Relaxed surfaces of In6S7 (P21/m)

Miller indices refer to the conventional cell with roughly a = 9.1 Å, b = 3.9 Å, c = 17.2 Å, beta = 102.0°. A slab's termination, or an adsorbate's site, needn't be the most stable one. Unless it was free, the lattice is the bulk crystal's, which may come from another functional.

A (10-2) slab with N added as an adsorbate (48 In, 1 N and 56 S atoms, net moment 1 μB), relaxed in RPBE with the first 78 atoms held:
105
Lattice="7.9842 0 0 0 23.0688 0 0 0 27.7223" pbc="T T F"
S 1.69 7.703 5.563
S 5.682 7.703 5.563
S 0.404 3.965 6.114
S 4.396 3.965 6.114
In 2.641 10.564 6.537
In 6.633 10.564 6.537
S 3.017 16.163 6.459
S 7.009 16.163 6.459
In 3.713 6.523 6.555
In 7.705 6.523 6.555
S 3.045 20.869 7.118
S 7.037 20.869 7.118
In 2.585 2.872 7.44
In 6.577 2.872 7.44
In 3.02 18.387 7.626
In 7.012 18.387 7.626
S 1.003 12.767 7.993
S 4.995 12.767 7.993
In 1.016 15.421 8.121
In 5.008 15.421 8.121
S 0.887 1.097 8.175
S 4.879 1.097 8.175
In 1.066 21.561 8.683
In 5.059 21.561 8.683
S 1.022 18.021 9.096
S 5.014 18.021 9.096
In 2.994 6.417 9.334
In 6.986 6.417 9.334
S 2.994 10.056 9.705
S 6.986 10.056 9.705
S 2.994 3.792 9.823
S 6.986 3.792 9.823
In 2.994 12.597 9.791
In 6.986 12.597 9.791
S 2.994 15.145 10.013
S 6.986 15.145 10.013
In 0.998 2.108 10.714
In 4.99 2.108 10.714
S 0.998 7.033 10.886
S 4.99 7.033 10.886
S 2.994 0.485 11.401
S 6.986 0.485 11.401
In 0.998 9.711 11.358
In 4.99 9.711 11.358
In 0.998 20.557 11.401
In 4.99 20.557 11.401
S 0.998 12.343 11.892
S 4.99 12.343 11.892
S 2.994 18.953 11.949
S 6.986 18.953 11.949
In 0.998 16.429 12.118
In 4.99 16.429 12.118
In 2.994 5.458 13.104
In 6.986 5.458 13.104
S 0.998 2.934 13.273
S 4.99 2.934 13.273
S 2.994 9.544 13.33
S 6.986 9.544 13.33
In 2.994 1.331 13.822
In 6.986 1.331 13.822
S 0.998 21.402 13.822
S 4.99 21.402 13.822
In 2.994 12.176 13.865
In 6.986 12.176 13.865
S 2.994 14.854 14.336
S 6.986 14.854 14.336
In 2.994 19.779 14.509
In 6.986 19.779 14.509
S 0.998 6.742 15.209
S 4.99 6.742 15.209
In 0.998 9.29 15.431
In 4.99 9.29 15.431
S 0.998 18.095 15.4
S 4.99 18.095 15.4
S 0.998 11.831 15.518
S 4.99 11.831 15.518
In 0.998 15.47 15.888
In 4.99 15.47 15.888
S 3.01 3.841 16.136
S 7.001 3.849 16.135
In 3.041 0.39 16.553
In 7.034 0.388 16.551
In 3.007 6.488 17.096
In 6.992 6.505 17.099
S 2.913 20.803 17.055
S 6.896 20.809 17.057
S 3.01 9.107 17.248
S 6.979 9.097 17.2
In 1.013 3.526 17.611
In 5.008 3.523 17.611
In 0.711 19.125 17.754
In 4.699 19.094 17.765
S 1.033 1.03 18.125
S 5.026 1.028 18.126
In 5.83 15.408 18.655
In 1.587 15.579 18.695
S 1.012 5.739 18.766
S 5.002 5.733 18.772
In 1.016 11.626 18.962
N 3.347 12.599 19.131
S 6.453 17.945 19.111
S 2.448 18.007 19.169
In 4.788 10.534 19.278
S 3.575 14.114 19.623
S 7.719 14.343 19.869

A (10-2) slab (48 In and 56 S atoms), relaxed in RPBE with the first 78 atoms held:
104
Lattice="7.9842 0 0 0 23.0688 0 0 0 27.7223" pbc="T T F"
S 1.69 7.703 5.563
S 5.682 7.703 5.563
S 0.404 3.965 6.114
S 4.396 3.965 6.114
In 2.641 10.564 6.537
In 6.633 10.564 6.537
S 3.017 16.163 6.459
S 7.009 16.163 6.459
In 3.713 6.523 6.555
In 7.705 6.523 6.555
S 3.045 20.869 7.118
S 7.037 20.869 7.118
In 2.585 2.872 7.44
In 6.577 2.872 7.44
In 3.02 18.387 7.626
In 7.012 18.387 7.626
S 1.003 12.767 7.993
S 4.995 12.767 7.993
In 1.016 15.421 8.121
In 5.008 15.421 8.121
S 0.887 1.097 8.175
S 4.879 1.097 8.175
In 1.066 21.561 8.683
In 5.059 21.561 8.683
S 1.022 18.021 9.096
S 5.014 18.021 9.096
In 2.994 6.417 9.334
In 6.986 6.417 9.334
S 2.994 10.056 9.705
S 6.986 10.056 9.705
S 2.994 3.792 9.823
S 6.986 3.792 9.823
In 2.994 12.597 9.791
In 6.986 12.597 9.791
S 2.994 15.145 10.013
S 6.986 15.145 10.013
In 0.998 2.108 10.714
In 4.99 2.108 10.714
S 0.998 7.033 10.886
S 4.99 7.033 10.886
S 2.994 0.485 11.401
S 6.986 0.485 11.401
In 0.998 9.711 11.358
In 4.99 9.711 11.358
In 0.998 20.557 11.401
In 4.99 20.557 11.401
S 0.998 12.343 11.892
S 4.99 12.343 11.892
S 2.994 18.953 11.949
S 6.986 18.953 11.949
In 0.998 16.429 12.118
In 4.99 16.429 12.118
In 2.994 5.458 13.104
In 6.986 5.458 13.104
S 0.998 2.934 13.273
S 4.99 2.934 13.273
S 2.994 9.544 13.33
S 6.986 9.544 13.33
In 2.994 1.331 13.822
In 6.986 1.331 13.822
S 0.998 21.402 13.822
S 4.99 21.402 13.822
In 2.994 12.176 13.865
In 6.986 12.176 13.865
S 2.994 14.854 14.336
S 6.986 14.854 14.336
In 2.994 19.779 14.509
In 6.986 19.779 14.509
S 0.998 6.742 15.209
S 4.99 6.742 15.209
In 0.998 9.29 15.431
In 4.99 9.29 15.431
S 0.998 18.095 15.4
S 4.99 18.095 15.4
S 0.998 11.831 15.518
S 4.99 11.831 15.518
In 0.998 15.47 15.888
In 4.99 15.47 15.888
S 3.013 3.864 16.153
S 7.005 3.867 16.153
In 7.058 0.349 16.533
In 3.059 0.365 16.542
S 2.868 20.828 17.034
S 6.88 20.834 17.014
In 3.02 6.462 17.061
In 6.978 6.461 17.06
S 2.963 9.049 17.277
S 7.026 9.049 17.279
In 1.017 3.509 17.616
In 5.011 3.499 17.633
In 0.619 19.097 17.764
In 4.558 19.069 17.768
S 1.044 1.03 18.12
S 5.042 1.017 18.115
In 1.69 15.368 18.705
In 5.687 15.623 18.684
S 5.005 5.721 18.768
S 1.014 5.753 18.787
S 2.4 17.971 19.089
S 6.39 18.102 19.141
In 1.013 8.934 19.404
S 7.568 14.467 19.878
S 3.748 14.558 19.947
In 5.598 12.387 20.226
